Relaxed surfaces of CsThSe2 (P63/mmc)

Miller indices refer to the conventional cell with roughly a = 4.3 Å, c = 17.1 Å. A slab's termination, or an adsorbate's site, needn't be the most stable one. Unless it was free, the lattice is the bulk crystal's, which may come from another functional.

A (0001) slab (4 Cs, 8 Se and 4 Th atoms), relaxed in r2SCAN+rVV10:
16
Lattice="4.2435 0 0 0 7.35 0 0 0 33.3517" pbc="T T F"
Cs 2.122 1.22 8.383
Se 0 2.474 10.742
Se 2.122 6.107 10.771
Th 0 0.002 12.418
Th 2.122 3.672 12.435
Se 2.122 1.215 14.116
Se 0 4.91 14.121
Cs 0 2.45 16.673
Cs 2.122 6.125 16.679
Se 2.122 1.235 19.231
Se 0 4.89 19.236
Th 2.122 3.677 20.933
Th 0 7.347 20.917
Se 0 2.432 22.581
Se 2.122 6.149 22.61
Cs 0 4.895 24.969

A (0001) slab (2 Cs, 4 Se and 2 Th atoms), relaxed in r2SCAN+rVV10 with the first 3 atoms held:
8
Lattice="4.2435 0 0 -2.1218 3.675 0 0 0 30.7973" pbc="T T F"
Th 0 0 12.433
Se 2.122 1.225 14.121
Cs 0 2.45 16.676
Cs 2.122 1.225 8.325
Se 0 2.45 10.73
Se 2.122 1.225 19.258
Th 0 0 20.971
Se 0 2.45 22.525

A (10-12) slab (8 Cs, 16 Se and 8 Th atoms), relaxed in r2SCAN+rVV10:
32
Lattice="4.2435 0 0 0 18.4949 0 0 0 30.0873" pbc="T T F"
Se 0 5.455 8.255
Cs 0 1.922 9.084
Se 2.122 17.487 9.563
Th 2.122 5.996 10.077
Cs 0 10.896 10.344
Se 2.122 13.646 10.414
Th 0 15.673 10.429
Se 2.122 3.625 11.594
Se 0 7.33 11.635
Cs 2.122 0.459 12.9
Se 0 16.15 13.184
Th 0 4.779 13.453
Th 2.122 14.035 13.532
Cs 2.122 9.214 13.742
Se 0 11.979 13.669
Se 0 2.256 14.986
Se 2.122 6.016 15.101
Cs 0 17.553 16.346
Se 2.122 14.787 16.419
Th 2.122 3.493 16.634
Th 0 12.732 16.556
Se 2.122 10.617 16.903
Cs 0 7.813 17.187
Se 2.122 0.942 18.452
Se 0 4.647 18.493
Th 2.122 11.094 19.658
Se 0 13.121 19.674
Cs 2.122 15.871 19.743
Th 0 2.275 20.011
Se 0 9.28 20.524
Cs 2.122 6.349 21.003
Se 2.122 2.817 21.832
